Relaxed surfaces of RbCsNi12In14 (P2/m)

Miller indices refer to the conventional cell with roughly a = 9.0 Å, b = 5.2 Å, c = 24.1 Å, beta = 97.2°. A slab's termination, or an adsorbate's site, needn't be the most stable one. Unless it was free, the lattice is the bulk crystal's, which may come from another functional.

A (001) slab (2 Cs, 28 In, 24 Ni and 2 Rb atoms), relaxed in r2SCAN+rVV10:
56
Lattice="5.2084 0 0 0 9.0139 0 0 0 38.2273" pbc="T T F"
Cs 2.604 6.048 8.008
Rb 0 1.541 8.263
In 2.604 0.034 10.482
In 2.604 3.048 10.482
In 0 4.547 10.479
In 0 7.549 10.479
In 0 1.541 12.623
In 2.604 6.048 12.614
Ni 2.604 1.541 12.666
Ni 1.302 3.796 12.667
Ni 3.907 3.796 12.667
Ni 0 6.048 12.667
Ni 1.302 8.301 12.667
Ni 3.907 8.301 12.667
In 2.604 0.039 14.806
In 2.604 3.044 14.806
In 0 4.545 14.807
In 0 7.552 14.807
In 0 1.542 16.966
Ni 2.604 1.541 16.964
Ni 1.302 3.795 16.964
Ni 3.906 3.795 16.964
Ni 0 6.048 16.963
In 2.604 6.049 16.966
Ni 1.302 8.302 16.964
Ni 3.906 8.302 16.964
In 2.604 0.038 19.114
In 2.604 3.045 19.114
In 0 4.546 19.114
In 0 7.551 19.114
In 0 1.542 21.262
Ni 2.604 1.542 21.263
Ni 1.302 3.795 21.263
Ni 3.906 3.795 21.263
Ni 0 6.049 21.264
In 2.604 6.049 21.262
Ni 1.302 8.302 21.263
Ni 3.906 8.302 21.263
In 2.604 0.039 23.421
In 2.604 3.045 23.421
In 0 4.545 23.42
In 0 7.552 23.42
In 0 1.542 25.604
Ni 2.604 1.542 25.562
Ni 1.302 3.796 25.56
Ni 3.907 3.796 25.56
Ni 0 6.049 25.561
In 2.604 6.049 25.614
Ni 1.302 8.302 25.56
Ni 3.907 8.302 25.56
In 2.604 0.035 27.745
In 2.604 3.049 27.745
In 0 4.548 27.749
In 0 7.55 27.749
Rb 0 1.542 29.964
Cs 2.604 6.049 30.219

A (11-1) slab (6 Cs, 84 In, 72 Ni and 6 Rb atoms), relaxed in r2SCAN+rVV10:
168
Lattice="10.4105 0 0 5.1349 24.0703 0 0 0 30.3373" pbc="T T F"
In 3.866 13.79 8.17
In 9.071 13.792 8.17
Cs 3.871 1.973 8.332
Ni 6.468 13.819 8.412
Ni 11.673 13.825 8.412
Rb 9.091 2.196 8.499
In 6.469 20.269 8.975
In 11.673 20.27 8.982
In 3.865 5.552 9.279
In 9.074 5.619 9.277
In 6.469 16.224 9.294
In 11.672 16.232 9.294
Ni 1.26 5.39 9.466
Ni 6.473 5.408 9.457
In 6.469 11.728 9.878
In 11.674 11.732 9.876
Ni 5.183 18.33 10.014
Ni 7.755 18.331 10.015
Ni 10.383 18.336 10.018
Ni 12.961 18.335 10.018
In 9.063 20.646 10.202
In 14.284 20.638 10.203
In 11.675 7.743 10.397
In 6.469 7.753 10.397
Ni 5.184 14.084 10.399
Ni 7.753 14.083 10.4
Ni 10.39 14.087 10.399
Ni 12.957 14.088 10.399
In 3.867 16.289 10.838
In 9.069 16.289 10.839
In 1.275 3.292 10.9
In 6.467 3.321 10.892
Ni 2.519 9.873 11.137
Ni 5.21 9.873 11.139
Ni 7.728 9.873 11.14
Ni 10.419 9.872 11.138
Rb 6.466 23.224 11.265
Cs 11.684 23.357 11.276
In 3.864 12.072 11.398
In 9.073 12.071 11.4
Ni 2.554 5.616 11.536
Ni 5.182 5.633 11.532
Ni 7.756 5.64 11.534
Ni 10.388 5.623 11.537
In 3.862 7.817 11.982
In 9.077 7.82 11.995
Ni 9.069 18.658 12.075
Ni 14.276 18.655 12.076
In 6.468 18.736 12.183
In 11.673 18.74 12.184
In 3.881 3.525 12.445
In 9.063 3.544 12.441
Ni 3.866 14.398 12.622
In 6.468 14.392 12.626
Ni 9.071 14.398 12.622
In 11.673 14.394 12.625
Ni 3.865 10.152 13.224
Ni 9.072 10.152 13.228
In 9.057 21.063 13.217
In 14.29 21.061 13.215
In 6.468 10.172 13.331
In 11.674 10.171 13.331
In 1.265 5.849 13.761
Ni 3.866 5.881 13.756
In 6.469 5.866 13.76
Ni 9.073 5.878 13.764
In 3.866 16.754 13.846
In 9.069 16.757 13.846
Cs 1.241 1.505 14.261
Rb 6.501 1.702 14.271
Ni 10.342 19.007 14.347
Ni 13.004 19.004 14.345
In 3.865 12.483 14.413
In 9.072 12.484 14.414
Ni 5.14 18.997 14.35
Ni 7.794 19 14.352
Ni 5.184 14.717 14.837
Ni 7.752 14.719 14.837
Ni 10.389 14.72 14.836
Ni 12.956 14.718 14.837
In 6.464 21.26 14.787
In 11.675 21.264 14.769
In 3.867 8.208 14.99
In 9.071 8.205 14.999
In 6.467 16.974 15.347
In 11.673 16.977 15.338
In 3.869 3.923 15.55
Ni 2.581 10.463 15.501
Ni 5.15 10.465 15.5
Ni 7.788 10.464 15.5
Ni 10.355 10.462 15.501
In 9.069 3.918 15.568
In 6.469 12.699 15.924
In 11.672 12.698 15.923
Ni 2.54 6.182 15.985
Ni 5.194 6.185 15.987
Ni 7.74 6.178 15.992
Ni 10.402 6.175 15.99
Rb 14.243 23.48 16.067
Cs 9.093 23.678 16.077
In 6.468 8.428 16.491
In 11.675 8.425 16.491
Ni 6.467 19.301 16.581
In 9.069 19.333 16.577
Ni 11.672 19.304 16.573
In 14.275 19.316 16.578
In 3.865 15.01 17.007
In 9.07 15.011 17.006
In 1.277 4.119 17.121
In 6.454 4.121 17.122
Ni 6.469 15.03 17.114
Ni 11.672 15.03 17.109
In 3.866 10.79 17.711
Ni 6.468 10.784 17.715
In 9.071 10.789 17.712
Ni 11.674 10.784 17.715
In 11.682 21.638 17.896
In 6.453 21.657 17.892
In 3.866 6.446 18.154
In 9.072 6.442 18.154
Ni 6.468 6.527 18.261
Ni 11.675 6.525 18.262
In 11.667 17.362 18.342
In 6.472 17.365 18.355
Ni 5.152 19.55 18.805
Ni 12.988 19.542 18.804
Ni 7.78 19.567 18.801
Ni 10.356 19.56 18.801
In 6.469 13.11 18.939
In 11.671 13.111 18.937
Cs 9.061 1.825 19.061
Rb 3.868 1.958 19.072
Ni 5.123 15.309 19.198
Ni 7.815 15.309 19.2
Ni 10.326 15.31 19.199
Ni 13.016 15.309 19.197
In 9.059 21.89 19.437
In 14.277 21.861 19.446
In 6.467 8.893 19.499
In 11.675 8.893 19.498
Ni 2.581 11.099 19.938
Ni 5.149 11.098 19.938
Ni 7.787 11.094 19.939
Ni 10.355 11.095 19.938
In 3.865 17.429 19.94
In 9.069 17.439 19.94
In 1.27 4.537 20.135
In 6.46 4.544 20.134
Ni 7.783 6.847 20.32
Ni 10.361 6.846 20.319
Ni 2.579 6.851 20.323
Ni 5.151 6.852 20.323
In 9.07 13.45 20.461
In 3.865 13.454 20.46
Ni 9.074 19.793 20.871
Ni 14.271 19.774 20.88
In 9.072 8.95 21.043
In 3.865 8.958 21.043
In 6.469 19.63 21.059
In 11.67 19.563 21.06
In 3.865 4.913 21.362
In 9.071 4.912 21.355
Rb 11.653 22.986 21.838
Ni 3.865 11.363 21.925
Ni 9.071 11.357 21.925
Cs 6.463 23.209 22.005
In 6.468 11.392 22.167
In 11.673 11.39 22.167

A (111) slab (6 Cs, 84 In, 72 Ni and 6 Rb atoms), relaxed in r2SCAN+rVV10 with the first 80 atoms held:
168
Lattice="10.4105 0 0 -0.0639 24.6416 0 0 0 30.8217" pbc="T T F"
In 3.874 4.141 12.564
In 9.074 4.145 12.562
Ni -0.028 19.679 12.622
Ni 2.575 19.672 12.622
Ni 5.178 19.676 12.622
Ni 7.776 19.681 12.622
In 1.271 10.792 12.697
Ni 3.873 10.791 12.698
In 6.476 10.792 12.697
Ni 9.078 10.792 12.697
In 3.876 17.418 12.826
In 9.081 17.422 12.827
In 3.871 8.327 13.623
In 9.076 8.331 13.624
Ni 2.57 6.07 13.829
Ni 5.176 6.068 13.828
Ni 7.774 6.073 13.828
Ni 10.377 6.077 13.828
In 1.271 14.957 13.753
Ni 3.874 14.957 13.753
In 6.477 14.958 13.753
Ni 9.079 14.958 13.752
In 3.879 21.604 13.889
In 9.079 21.608 13.887
In 1.263 3.774 14.017
In 6.481 3.76 14.021
In 3.872 12.506 14.682
In 9.076 12.506 14.682
Ni 3.874 19.122 14.81
Ni 9.078 19.124 14.81
In 1.271 19.157 14.817
In 6.476 19.17 14.82
Cs 3.843 1.182 14.898
Ni 2.571 10.238 14.882
Ni 5.172 10.237 14.882
Ni 7.776 10.239 14.883
Ni 10.378 10.239 14.883
Rb 9.104 1.371 14.979
In 1.27 7.961 15.082
In 6.474 7.962 15.082
In 3.873 16.68 15.74
In 9.077 16.68 15.739
Rb 1.243 23.27 15.843
Ni -0.032 14.403 15.938
Ni 2.571 14.403 15.939
Ni 5.174 14.404 15.939
Ni 7.775 14.404 15.939
Cs 6.504 23.46 15.924
Ni 1.269 5.517 16.012
In 3.87 5.472 16.002
Ni 6.472 5.52 16.012
In 9.076 5.484 16.005
In 1.27 12.135 16.14
In 6.474 12.136 16.139
In 3.866 20.881 16.801
In 9.084 20.868 16.805
In 1.268 3.033 16.935
In 6.468 3.038 16.933
Ni -0.03 18.565 16.994
Ni 2.572 18.568 16.994
Ni 5.17 18.574 16.994
Ni 7.777 18.571 16.993
Ni 1.267 9.684 17.07
In 3.87 9.684 17.069
Ni 6.473 9.685 17.069
In 9.075 9.684 17.069
In 1.27 16.31 17.198
In 6.475 16.315 17.199
In 1.265 7.219 17.994
In 6.471 7.224 17.995
Ni 1.268 13.849 18.124
In 3.871 13.85 18.125
In 9.076 13.85 18.125
Ni 6.473 13.85 18.124
Ni 2.57 4.96 18.2
Ni 5.168 4.966 18.2
Ni 7.771 4.969 18.2
Ni 10.375 4.963 18.2
In 1.273 20.496 18.26
In 6.473 20.501 18.258
In 3.873 11.908 8.341
In 9.079 11.91 8.342
In 1.27 5.334 8.442
In 6.477 5.329 8.451
Ni 1.271 11.849 8.57
Ni 6.476 11.845 8.57
In 1.27 9.356 9.15
In 6.476 9.352 9.15
In 3.869 4.848 9.604
In 9.083 4.844 9.607
Ni 2.572 7.188 9.604
Ni 5.173 7.185 9.605
Ni 7.78 7.185 9.605
Ni 10.377 7.187 9.604
Cs 9.096 23.277 9.695
Rb 3.843 23.14 9.93
In 1.271 13.773 10.242
In 6.478 13.77 10.243
In 3.876 19.788 10.368
In 9.081 19.829 10.38
Ni -0.006 11.363 10.52
Ni 2.548 11.362 10.52
Ni 5.199 11.36 10.519
Ni 7.753 11.361 10.52
Cs 6.472 2.014 10.591
Ni 1.277 20.136 10.606
Ni 6.473 20.13 10.598
Rb 1.279 2.224 10.652
In 3.872 9.129 10.684
In 9.079 9.13 10.684
In 1.272 17.687 11.233
In 6.479 17.687 11.231
Ni 3.872 6.649 11.636
Ni 9.078 6.651 11.637
In 1.27 6.58 11.704
In 6.475 6.573 11.702
In 3.874 13.25 11.73
In 9.079 13.251 11.73
Ni -0.016 15.494 11.656
Ni 2.559 15.493 11.656
Ni 5.19 15.493 11.655
Ni 7.765 15.495 11.656
In 1.269 22.051 12.316
In 6.479 22.05 12.298
In 3.867 2.591 18.524
In 9.077 2.591 18.506
In 1.267 11.391 19.092
In 6.472 11.392 19.092
In 3.872 18.069 19.119
In 9.077 18.061 19.118
Ni 2.582 9.147 19.166
Ni 5.156 9.148 19.166
Ni 7.787 9.148 19.166
Ni 10.363 9.147 19.166
Ni 1.269 17.99 19.185
Ni 6.475 17.993 19.186
In 3.868 6.954 19.591
In 9.075 6.954 19.589
In 1.268 15.512 20.138
In 6.474 15.513 20.138
Ni 3.873 4.511 20.224
Ni 9.069 4.506 20.216
Rb 9.068 22.418 20.17
Cs 3.875 22.628 20.23
Ni 2.594 13.281 20.302
Ni 5.147 13.281 20.302
Ni 7.799 13.279 20.302
Ni 10.353 13.279 20.302
In 1.266 4.812 20.442
In 6.471 4.853 20.454
In 3.869 10.871 20.578
In 9.076 10.869 20.58
Rb 6.504 1.502 20.892
Cs 1.251 1.364 21.127
Ni -0.031 17.454 21.218
Ni 2.567 17.457 21.216
Ni 5.174 17.456 21.216
Ni 7.775 17.454 21.217
In 1.264 19.798 21.215
In 6.478 19.794 21.218
In 3.871 15.289 21.672
In 9.076 15.285 21.672
Ni 3.87 12.796 22.251
Ni 9.076 12.793 22.252
In 3.87 19.313 22.37
In 9.077 19.308 22.379
In 1.268 12.731 22.48
In 6.473 12.734 22.481

A (110) slab (6 Cs, 84 In, 72 Ni and 6 Rb atoms), relaxed in r2SCAN+rVV10 with the first 64 atoms held:
168
Lattice="10.4105 0 0 -2.6697 23.9365 0 0 0 29.6056" pbc="T T F"
Ni 1.267 9.824 12.415
In 3.87 9.824 12.414
Ni 6.473 9.825 12.414
In 9.075 9.824 12.414
In -1.334 14.112 12.691
Ni 1.268 14.112 12.691
In 3.871 14.113 12.691
Ni 6.473 14.113 12.69
In -1.335 18.436 12.97
Ni 1.268 18.4 12.97
In 3.87 18.449 12.971
Ni 6.472 18.402 12.969
Rb -1.363 22.667 13.227
Cs 3.898 22.868 13.273
In 1.268 3.261 13.497
In 6.468 3.265 13.494
In 1.265 7.57 13.774
In 6.471 7.574 13.774
In 1.267 11.872 14.053
In 6.47 11.872 14.052
In 1.267 16.169 14.33
In 6.471 16.169 14.33
Ni -0.036 5.389 14.389
Ni 2.57 5.386 14.389
Ni 5.168 5.391 14.388
Ni 7.771 5.395 14.387
In 1.26 20.493 14.606
In 6.478 20.48 14.612
Ni -0.035 9.679 14.664
Ni 2.566 9.678 14.664
Ni 5.17 9.679 14.664
Ni 7.772 9.68 14.664
Ni -0.035 13.966 14.942
Ni 2.569 13.968 14.942
Ni 5.17 13.967 14.942
Ni 7.773 13.966 14.941
In 3.875 3.153 15
In 9.067 3.165 14.993
Ni -0.033 18.254 15.218
Ni 2.565 18.26 15.217
Ni 5.171 18.257 15.217
Ni 7.774 18.251 15.219
In 3.868 7.477 15.275
In 9.075 7.477 15.276
In 3.868 11.774 15.553
In 9.075 11.774 15.554
In -1.336 16.072 15.831
In 3.87 16.076 15.831
In -1.333 20.381 16.111
In 3.867 20.385 16.108
Cs 1.237 0.778 16.333
Rb 6.498 0.979 16.378
In 1.265 5.197 16.634
Ni 3.866 5.246 16.636
In 6.47 5.21 16.635
Ni 9.073 5.244 16.636
In 1.264 9.533 16.914
Ni 3.867 9.534 16.914
In 6.469 9.534 16.914
Ni 9.072 9.533 16.915
Ni -1.338 13.821 17.191
In 1.265 13.822 17.192
Ni 3.868 13.822 17.191
In 6.47 13.822 17.192
Rb 1.278 22.006 7.677
Cs 6.475 22.565 7.797
In 1.268 14.414 8.2
In 6.473 14.412 8.199
Ni -1.335 14.345 8.391
Ni 3.871 14.346 8.391
In 1.268 18.566 8.484
In 6.473 18.746 8.486
Ni -1.328 18.824 8.647
Ni 3.864 18.824 8.646
In 3.878 3.786 9.026
In 9.073 3.756 9.05
In 3.872 7.898 9.358
In 9.075 7.904 9.354
In -1.334 12.056 9.43
In 3.87 12.055 9.425
In -1.343 16.514 9.659
In 3.879 16.516 9.659
Ni -0.062 5.747 10.008
Ni 2.593 5.746 10.01
Ni 5.154 5.744 10.013
Ni 7.799 5.744 10.01
In -1.327 20.882 10.084
In 3.867 20.879 10.092
Ni -0.06 9.988 10.247
Ni 2.597 9.985 10.246
Ni 5.144 9.987 10.247
Ni 7.801 9.989 10.247
In 1.266 3.494 10.377
In 6.48 3.48 10.397
Ni -0.055 14.26 10.448
Ni 2.593 14.261 10.449
Ni 5.15 14.264 10.449
Ni 7.795 14.262 10.449
In 1.267 7.823 10.706
In 6.476 7.825 10.706
Ni 7.779 18.566 10.748
Ni -0.037 18.551 10.751
Ni 2.573 18.552 10.753
Ni 5.169 18.567 10.75
In 1.27 12.083 11.015
In 6.471 12.085 11.013
In 1.268 16.354 11.322
In 6.474 16.364 11.317
Cs 3.85 0.877 11.383
Rb 9.12 1.107 11.577
In 1.267 20.693 11.579
In 6.477 20.718 11.574
Ni 1.266 5.561 12.107
Ni 6.473 5.566 12.11
In 3.869 5.48 12.198
In 9.075 5.492 12.199
In 1.266 18.166 17.408
In 6.47 18.154 17.406
Ni -1.338 18.08 17.496
Ni 3.869 18.085 17.499
In 9.069 2.928 18.032
In 3.868 2.953 18.026
Rb 6.425 22.539 18.028
Cs 1.285 22.769 18.222
In 3.867 7.292 18.283
In 9.071 7.281 18.288
In 3.865 11.563 18.59
In 9.074 11.561 18.593
Ni -0.034 5.079 18.855
Ni 2.562 5.094 18.853
Ni 5.172 5.095 18.855
Ni 7.766 5.08 18.857
In -1.341 15.821 18.9
In 3.868 15.823 18.899
Ni -0.016 9.382 19.157
Ni 2.542 9.385 19.157
Ni 5.19 9.386 19.158
Ni 7.75 9.383 19.157
In -1.345 20.166 19.208
In 3.869 20.152 19.228
Ni -0.009 13.659 19.359
Ni 2.538 13.661 19.359
Ni 5.195 13.658 19.359
Ni 7.744 13.657 19.358
In 1.268 2.767 19.514
In 6.462 2.763 19.522
Ni -0.019 17.902 19.592
Ni 2.542 17.899 19.595
Ni 5.197 17.899 19.597
Ni 7.746 17.902 19.596
In 1.256 7.13 19.947
In 6.477 7.132 19.946
In 1.265 11.591 20.18
In 6.468 11.59 20.176
In 1.263 15.748 20.248
In 6.47 15.742 20.251
In 1.257 19.859 20.579
In 6.473 19.89 20.555
Ni 1.271 4.822 20.959
Ni 6.463 4.822 20.959
In 9.072 4.9 21.119
In 3.867 5.08 21.121
Ni 1.264 9.299 21.214
Ni 6.47 9.301 21.215
In 3.867 9.231 21.405
In 9.072 9.234 21.406
Cs 9.07 1.081 21.808
Rb 3.857 1.64 21.928

A (100) slab (4 Cs, 56 In, 48 Ni and 4 Rb atoms), relaxed in r2SCAN+rVV10:
112
Lattice="5.2084 0 0 0 24.0849 0 0 0 34.8122" pbc="T T F"
In 2.604 13.55 8.209
Cs 2.604 1.634 8.4
Ni 0 13.574 8.439
In 0 20.036 9.019
In 2.604 5.243 9.287
In 0 15.978 9.324
Ni 0 5.111 9.471
In 0 11.475 9.894
Ni 1.295 18.084 10.022
Ni 3.913 18.084 10.022
In 2.604 20.401 10.203
In 0 7.472 10.407
Ni 1.279 13.827 10.434
Ni 3.929 13.827 10.434
In 0 3.015 10.896
In 2.604 16.031 10.854
Ni 1.256 9.607 11.139
Ni 3.953 9.607 11.139
Rb 0 22.981 11.32
In 2.604 11.81 11.415
Ni 1.285 5.355 11.538
Ni 3.924 5.355 11.538
In 2.604 7.551 11.978
Ni 2.604 18.39 12.082
In 0 18.473 12.187
In 2.604 3.261 12.424
Ni 2.604 14.135 12.646
In 0 14.134 12.671
Ni 2.604 9.885 13.221
In 2.604 20.796 13.193
In 0 9.903 13.334
Ni 2.604 5.626 13.748
In 0 5.604 13.775
In 2.604 16.491 13.864
Rb 0 1.404 14.187
In 2.604 12.212 14.434
Ni 1.333 18.74 14.35
Ni 3.876 18.74 14.35
In 0 21.001 14.728
Ni 1.3 14.453 14.878
Ni 3.908 14.453 14.878
In 2.604 7.939 14.991
In 0 16.713 15.343
In 2.604 3.646 15.485
Ni 1.317 10.182 15.502
Ni 3.892 10.182 15.502
In 0 12.418 15.922
Cs 2.604 23.436 15.95
Ni 1.303 5.908 15.999
Ni 3.906 5.908 15.999
In 0 8.126 16.494
Ni 0 19.055 16.563
In 2.604 19.096 16.583
In 0 3.838 17.021
Ni 0 14.764 17.103
In 2.604 14.752 17.092
Ni 0 10.475 17.709
In 2.604 10.487 17.72
In 0 21.401 17.791
In 2.604 6.143 18.229
Ni 0 6.184 18.25
In 0 17.113 18.318
Ni 1.303 19.33 18.813
Ni 3.906 19.33 18.813
Cs 2.604 1.803 18.862
In 0 12.821 18.89
Ni 1.317 15.057 19.31
Ni 3.892 15.057 19.31
In 2.604 21.593 19.327
In 0 8.526 19.47
In 2.604 17.3 19.821
Ni 1.3 10.786 19.934
Ni 3.908 10.786 19.934
In 0 4.238 20.084
In 2.604 13.027 20.378
Ni 1.333 6.499 20.462
Ni 3.876 6.499 20.462
Rb 0 23.835 20.626
In 2.604 8.748 20.948
In 0 19.635 21.037
Ni 2.604 19.613 21.064
In 0 15.336 21.478
In 2.604 4.443 21.619
Ni 2.604 15.354 21.591
In 0 11.105 22.141
Ni 2.604 11.103 22.166
In 2.604 21.978 22.388
In 0 6.765 22.625
Ni 2.604 6.849 22.73
In 2.604 17.688 22.834
Ni 1.285 19.884 23.274
Ni 3.924 19.884 23.274
In 2.604 13.429 23.397
Rb 0 2.258 23.492
Ni 1.256 15.632 23.673
Ni 3.953 15.632 23.673
In 0 22.224 23.916
In 2.604 9.207 23.958
Ni 1.279 11.412 24.378
Ni 3.929 11.412 24.378
In 0 17.767 24.405
In 2.604 4.837 24.61
Ni 1.295 7.155 24.791
Ni 3.913 7.155 24.791
In 0 13.764 24.919
Ni 0 20.128 25.341
In 0 9.261 25.489
In 2.604 19.996 25.525
In 0 5.203 25.793
Ni 0 11.665 26.373
Cs 2.604 23.605 26.412
In 2.604 11.689 26.603

A (11-2) slab (6 Cs, 84 In, 72 Ni and 6 Rb atoms), relaxed in r2SCAN+rVV10 with the first 88 atoms held:
168
Lattice="10.4105 0 0 2.5291 25.0295 0 0 0 31.5911" pbc="T T F"
In 11.677 22.545 12.505
In 6.459 22.555 12.494
Cs 1.237 2.085 12.588
Rb 6.498 2.289 12.558
In 3.864 15.912 13.002
Ni 6.467 15.912 13.002
In 9.07 15.913 13.002
Ni 11.672 15.912 13.001
In 3.862 4.732 13.349
In 9.073 4.729 13.353
Ni 2.563 7.038 13.417
Ni 5.165 7.041 13.415
Ni 7.769 7.036 13.419
Ni 10.375 7.033 13.42
In 1.262 9.303 13.495
In 6.469 9.303 13.496
In 6.466 18.421 13.792
In 11.67 18.421 13.791
Ni 2.563 20.683 13.872
Ni 5.165 20.686 13.87
Ni 7.764 20.691 13.867
Ni 10.37 20.688 13.868
In 3.866 22.992 13.939
In 9.066 22.994 13.935
Ni 1.261 11.812 14.285
In 3.864 11.812 14.285
Ni 6.466 11.811 14.286
In 9.069 11.811 14.285
Rb 9.112 0.406 14.73
Cs 3.962 0.609 14.7
In 1.269 5.169 14.793
In 6.461 5.178 14.783
In 6.465 14.311 15.078
In 11.669 14.311 15.077
Ni 2.561 16.585 15.154
Ni 5.164 16.586 15.154
Ni 7.767 16.587 15.154
Ni 10.368 16.587 15.154
In 3.863 18.87 15.227
In 9.068 18.874 15.226
Ni 1.261 7.711 15.567
In 3.864 7.677 15.58
Ni 6.467 7.708 15.568
In 9.069 7.664 15.584
Ni 3.862 21.36 16.024
In 6.463 21.407 16.007
Ni 9.065 21.363 16.023
In 11.669 21.394 16.011
In 1.259 10.201 16.364
In 6.464 10.197 16.365
Ni 2.561 12.486 16.437
Ni 5.164 12.484 16.437
Ni 7.765 12.484 16.437
Ni 10.369 12.485 16.437
In 3.863 14.76 16.514
In 9.067 14.76 16.513
In 3.853 23.902 16.798
In 9.071 23.893 16.808
Cs 9.041 3.432 16.891
Rb 3.892 3.636 16.861
Ni 3.861 17.259 17.306
In 6.464 17.26 17.306
Ni 9.066 17.26 17.305
In 11.669 17.259 17.306
In 1.256 6.079 17.652
In 6.467 6.077 17.656
Ni 2.56 8.388 17.719
Ni 5.163 8.383 17.723
Ni 7.769 8.38 17.724
Ni 10.367 8.385 17.721
In 3.863 10.65 17.8
In 9.067 10.65 17.799
In 3.86 19.768 18.096
In 9.064 19.768 18.095
Ni 2.56 22.033 18.174
Ni 5.158 22.038 18.171
Ni 7.764 22.035 18.172
Ni 10.367 22.03 18.176
In 6.46 24.342 18.238
In 11.671 24.339 18.243
Ni 3.86 13.158 18.59
In 6.463 13.158 18.589
Ni 9.066 13.159 18.589
In 11.668 13.159 18.589
Rb 6.506 1.753 19.033
Cs 1.356 1.956 19.003
In 3.856 6.526 19.087
In 9.074 6.516 19.097
In 3.863 20.931 8.315
In 9.071 20.936 8.325
In 6.467 14.517 8.715
In 11.672 14.516 8.716
Ni 3.864 14.582 8.937
Ni 9.069 14.586 8.936
In 3.865 17.087 9.386
In 9.069 17.091 9.385
In 6.465 21.562 9.521
In 11.675 21.563 9.525
Ni 2.573 19.273 9.732
Ni 5.155 19.273 9.733
Ni 7.777 19.276 9.734
Ni 10.362 19.275 9.734
Cs 9.073 24.341 9.86
Rb 3.87 24.079 10.054
In 3.865 12.774 10.718
In 9.07 12.776 10.717
Ni 2.586 15.19 10.861
Ni 5.144 15.19 10.861
Ni 7.79 15.191 10.861
Ni 10.348 15.191 10.861
In 6.467 17.428 10.913
In 11.672 17.428 10.912
In 1.263 6.286 11.28
In 6.468 6.296 11.277
Ni 3.866 6.406 11.455
Ni 9.07 6.402 11.456
Ni 6.465 19.983 11.712
Ni 11.672 19.981 11.712
In 3.863 20.064 11.776
In 9.068 20.087 11.769
In 3.864 8.904 11.944
In 9.071 8.9 11.949
Ni 2.584 11.137 12.224
Ni 5.144 11.136 12.225
Ni 7.792 11.136 12.224
Ni 10.348 11.137 12.224
In 6.468 13.381 12.179
In 11.672 13.383 12.177
In 3.861 15.688 19.414
In 9.065 15.69 19.412
Ni 2.538 17.934 19.367
Ni 5.184 17.934 19.367
Ni 7.741 17.935 19.367
Ni 10.389 17.935 19.366
In 6.461 20.171 19.642
In 11.668 20.167 19.647
In 1.259 9.007 19.815
In 6.464 8.984 19.822
Ni 3.861 9.09 19.879
Ni 9.068 9.088 19.88
Ni 6.462 22.669 20.135
Ni 11.667 22.665 20.136
In 3.86 22.785 20.311
In 9.064 22.775 20.315
In 3.86 11.643 20.679
In 9.066 11.643 20.678
Ni 2.536 13.881 20.73
Ni 5.185 13.88 20.73
Ni 7.742 13.88 20.73
Ni 10.389 13.881 20.73
In 6.463 16.295 20.875
In 11.668 16.297 20.873
Rb 1.252 4.992 21.537
Cs 6.46 4.73 21.731
Ni 2.549 9.798 21.859
Ni 5.171 9.796 21.857
Ni 7.756 9.795 21.857
Ni 10.378 9.798 21.858
In 3.858 7.508 22.066
In 9.068 7.509 22.071
In 1.258 11.984 22.205
In 6.464 11.98 22.206
Ni 6.463 14.485 22.655
Ni 11.668 14.489 22.655
In 3.861 14.555 22.876
In 9.066 14.554 22.876
In 1.259 8.139 23.276
In 6.462 8.135 23.266

A (10-1) slab (4 Cs, 56 In, 48 Ni and 4 Rb atoms), relaxed in r2SCAN+rVV10 with the first 68 atoms held:
112
Lattice="5.2084 0 0 0 24.6119 0 0 0 35.1216" pbc="T T F"
In 2.604 2.486 12.571
Ni 1.301 18.018 12.551
Ni 3.907 18.018 12.551
In 0 9.135 12.669
Ni 2.604 9.136 12.669
In 2.604 15.762 12.765
In 2.604 6.678 13.609
In 0 13.305 13.704
Ni 2.604 13.304 13.704
Ni 1.301 4.422 13.822
Ni 3.907 4.422 13.822
In 2.604 19.954 13.802
In 0 2.113 14.014
In 2.604 10.858 14.647
In 0 17.51 14.749
Ni 2.604 17.472 14.737
Ni 1.302 8.592 14.857
Ni 3.906 8.592 14.857
Cs 2.604 24.136 14.96
In 0 6.316 15.065
In 2.604 15.037 15.684
Rb 0 21.617 15.801
Ni 1.301 12.763 15.892
Ni 3.907 12.763 15.892
In 2.604 3.831 15.996
Ni 0 3.875 16.003
In 0 10.496 16.102
In 2.604 19.233 16.717
In 0 1.398 16.938
Ni 1.304 16.934 16.927
Ni 3.905 16.934 16.927
Ni 0 8.047 17.044
In 2.604 8.048 17.044
In 0 14.68 17.14
In 0 5.588 17.982
Ni 0 12.22 18.078
In 2.604 12.22 18.078
Ni 1.304 3.333 18.194
Ni 3.905 3.333 18.194
In 0 18.87 18.183
In 2.604 1.035 18.405
In 0 9.772 19.019
Ni 0 16.393 19.118
In 2.604 16.437 19.126
Ni 1.301 7.505 19.23
Ni 3.907 7.505 19.23
Rb 0 23.263 19.32
In 2.604 5.231 19.438
In 0 13.952 20.056
Cs 2.604 20.743 20.162
Ni 1.302 11.676 20.265
Ni 3.906 11.676 20.265
In 0 2.758 20.373
Ni 2.604 2.796 20.384
In 2.604 9.41 20.475
In 0 18.155 21.108
In 2.604 0.314 21.319
Ni 1.301 15.846 21.299
Ni 3.907 15.846 21.299
In 0 6.963 21.418
Ni 2.604 6.964 21.418
In 2.604 13.59 21.513
In 2.604 4.506 22.357
In 0 11.133 22.452
Ni 2.604 11.132 22.452
Ni 1.301 2.25 22.57
Ni 3.907 2.25 22.57
In 2.604 17.782 22.55
In 0 3.687 8.421
In 0 7.773 9.315
In 2.604 3.205 9.613
Ni 1.293 5.538 9.587
Ni 3.915 5.538 9.587
Cs 2.604 21.667 9.726
In 0 11.954 10.323
In 2.604 18.182 10.308
Ni 0 18.484 10.543
Rb 0 0.593 10.649
In 2.604 7.481 10.633
Ni 1.261 9.689 10.556
Ni 3.947 9.689 10.556
In 0 16.026 11.158
Ni 2.604 4.999 11.624
Ni 1.28 13.833 11.598
Ni 3.929 13.833 11.598
In 0 4.923 11.693
In 2.604 11.605 11.655
In 0 20.387 12.27
In 0 24.462 22.854
In 2.604 8.694 23.408
In 0 15.367 23.427
Ni 2.604 15.296 23.487
Ni 1.294 6.434 23.598
Ni 3.914 6.434 23.598
In 0 4.111 23.914
Rb 0 19.759 24.418
In 2.604 12.842 24.455
Ni 0 1.689 24.61
Ni 1.283 10.609 24.633
Ni 3.925 10.609 24.633
In 2.604 2.048 24.824
In 0 8.301 24.99
Ni 1.309 14.802 25.528
Ni 3.899 14.802 25.528
In 2.604 17.143 25.508
Cs 2.604 23.202 25.48
Ni 0 5.9 25.649
In 2.604 5.843 25.797
In 0 12.646 25.979
Ni 0 10.208 26.642
In 0 16.679 26.65
In 2.604 10.118 26.836
